Relaxed surfaces of Sc3BiN (Pm-3m)

Miller indices refer to the conventional cell with roughly a = 4.5 Å. A slab's termination, or an adsorbate's site, needn't be the most stable one. Unless it was free, the lattice is the bulk crystal's, which may come from another functional.

A (100) slab (3 Bi, 3 N and 9 Sc atoms), relaxed in r2SCAN with the first 5 atoms held:
15
Lattice="4.4872 0 0 0 4.4872 0 0 0 26.118" pbc="T T F"
Bi 0 0 11.937
Sc 2.244 2.244 11.937
Sc 2.244 0 14.181
Sc 0 2.244 14.181
N 2.244 2.244 14.181
Bi 0 0 7.397
Sc 2.244 2.244 7.578
Sc 2.244 0 9.738
Sc 0 2.244 9.738
N 2.244 2.244 9.673
Sc 2.244 2.244 16.399
Bi 0 0 16.456
N 2.244 2.244 18.606
Sc 2.244 0 18.736
Sc 0 2.244 18.736

A (110) slab (10 Bi, 10 N and 30 Sc atoms), relaxed in r2SCAN with the first 26 atoms held:
50
Lattice="6.3459 0 0 0 8.9744 0 0 0 30.7647" pbc="T T F"
Sc 0 0 12.209
Bi 3.173 0 12.209
N 0 2.244 12.209
Sc 0 4.487 12.209
Bi 3.173 4.487 12.209
N 0 6.731 12.209
Sc 1.586 2.244 13.796
Sc 4.759 2.244 13.796
Sc 1.586 6.731 13.796
Sc 4.759 6.731 13.796
Bi 0 0 15.382
Sc 3.173 0 15.382
N 3.173 2.244 15.382
Bi 0 4.487 15.382
Sc 3.173 4.487 15.382
N 3.173 6.731 15.382
Sc 1.586 2.244 16.969
Sc 4.759 2.244 16.969
Sc 1.586 6.731 16.969
Sc 4.759 6.731 16.969
Sc 0 0 18.555
Bi 3.173 0 18.555
N 0 2.244 18.555
Sc 0 4.487 18.555
Bi 3.173 4.487 18.555
N 0 6.731 18.555
Sc 1.75 6.731 7.528
Sc 4.595 6.731 7.528
Bi 0 4.495 8.907
Bi 0 8.967 8.907
Sc 3.173 0.146 8.958
Sc 3.173 4.342 8.958
N 3.173 6.731 9.121
N 3.173 2.244 9.307
Sc 1.522 2.244 10.569
Sc 4.824 2.244 10.569
Sc 1.571 6.731 10.629
Sc 4.775 6.731 10.629
Sc 1.571 2.244 20.135
Sc 4.775 2.244 20.135
Sc 1.522 6.731 20.195
Sc 4.824 6.731 20.195
N 3.173 6.731 21.457
N 3.173 2.244 21.644
Sc 3.173 4.633 21.806
Sc 3.173 8.829 21.806
Bi 0 0.008 21.858
Bi 0 4.479 21.858
Sc 1.75 2.244 23.236
Sc 4.595 2.244 23.236

A (310) slab (8 Bi, 8 N and 24 Sc atoms), relaxed in r2SCAN with the first 15 atoms held:
40
Lattice="4.4872 0 0 0 14.1898 0 0 0 26.9613" pbc="T T F"
Sc 0 0 11.707
N 2.244 0 11.707
Bi 0 7.095 11.707
Sc 2.244 4.966 12.416
Sc 2.244 12.061 12.416
Bi 0 2.838 13.126
Sc 0 9.933 13.126
N 2.244 9.933 13.126
Sc 2.244 0.709 13.835
Sc 2.244 7.804 13.835
Sc 0 5.676 14.545
N 2.244 5.676 14.545
Bi 0 12.771 14.545
Sc 2.244 3.547 15.254
Sc 2.244 10.642 15.254
Sc 0 12.667 7.561
N 2.244 12.468 7.714
Sc 2.244 10.435 7.994
Bi 0 1.374 8.813
Sc 0 8.427 8.895
N 2.244 8.467 8.963
Sc 2.244 6.336 9.522
Sc 2.244 13.498 9.557
Sc 0 4.209 10.078
Bi 0 11.295 10.307
N 2.244 4.312 10.36
Sc 2.244 2.14 10.884
Sc 2.244 9.215 11.043
Sc 0 1.388 15.909
N 2.244 1.45 15.97
Bi 0 8.447 16.169
Sc 2.244 13.482 16.583
Sc 2.244 6.26 16.66
Sc 0 11.384 17.288
Bi 0 4.247 17.442
N 2.244 11.355 17.359
Sc 2.244 2.086 17.962
Sc 2.244 9.371 18.232
Bi 0 0.012 18.821
Sc 2.244 12.129 19.289

A (210) slab (12 Bi, 12 N and 36 Sc atoms), relaxed in r2SCAN with the first 24 atoms held:
60
Lattice="8.9744 0 0 0 10.0337 0 0 0 26.9404" pbc="T T F"
Sc 2.244 3.01 11.463
Sc 6.731 3.01 11.463
Bi 0 8.027 11.463
Bi 4.487 8.027 11.463
Sc 0 1.003 12.467
N 2.244 1.003 12.467
Sc 4.487 1.003 12.467
N 6.731 1.003 12.467
Sc 2.244 6.02 12.467
Sc 6.731 6.02 12.467
Bi 0 4.013 13.47
Bi 4.487 4.013 13.47
Sc 2.244 9.03 13.47
Sc 6.731 9.03 13.47
Sc 2.244 2.007 14.474
Sc 6.731 2.007 14.474
Sc 0 7.024 14.474
N 2.244 7.024 14.474
Sc 4.487 7.024 14.474
N 6.731 7.024 14.474
Bi 0 0 15.477
Bi 4.487 0 15.477
Sc 2.244 5.017 15.477
Sc 6.731 5.017 15.477
Sc 2.183 0.662 7.468
Bi 8.953 5.948 7.48
Sc 8.8 8.899 8.363
Sc 2.167 4.068 8.508
Sc 4.614 9.036 8.468
Sc 6.829 3.973 8.595
N 2.293 9.031 8.575
N 6.709 8.944 8.713
Bi 0.052 1.997 9.324
Bi 4.447 2.049 9.255
Sc 2.261 7.021 9.374
Sc 6.698 6.964 9.429
Sc 6.741 0.15 10.405
N 2.256 5.007 10.43
N 6.72 4.973 10.43
Sc 2.221 0.001 10.521
Sc 4.479 5.035 10.452
Sc 0.009 5.057 10.522
Sc 4.496 2.97 16.419
Sc 6.708 8.026 16.42
N 6.743 3.02 16.511
Sc 8.966 2.992 16.488
N 2.233 3.054 16.511
Sc 2.254 7.877 16.536
Sc 2.211 1.063 17.511
Sc 6.748 1.006 17.566
Bi 4.539 6.03 17.616
Bi 8.934 5.978 17.686
N 2.221 9.117 18.228
Sc 2.342 4.054 18.346
Sc 6.655 3.959 18.432
N 6.78 9.029 18.366
Sc 0.127 9.024 18.472
Sc 4.313 9.162 18.578
Bi 4.465 2.079 19.461
Sc 6.67 7.365 19.472
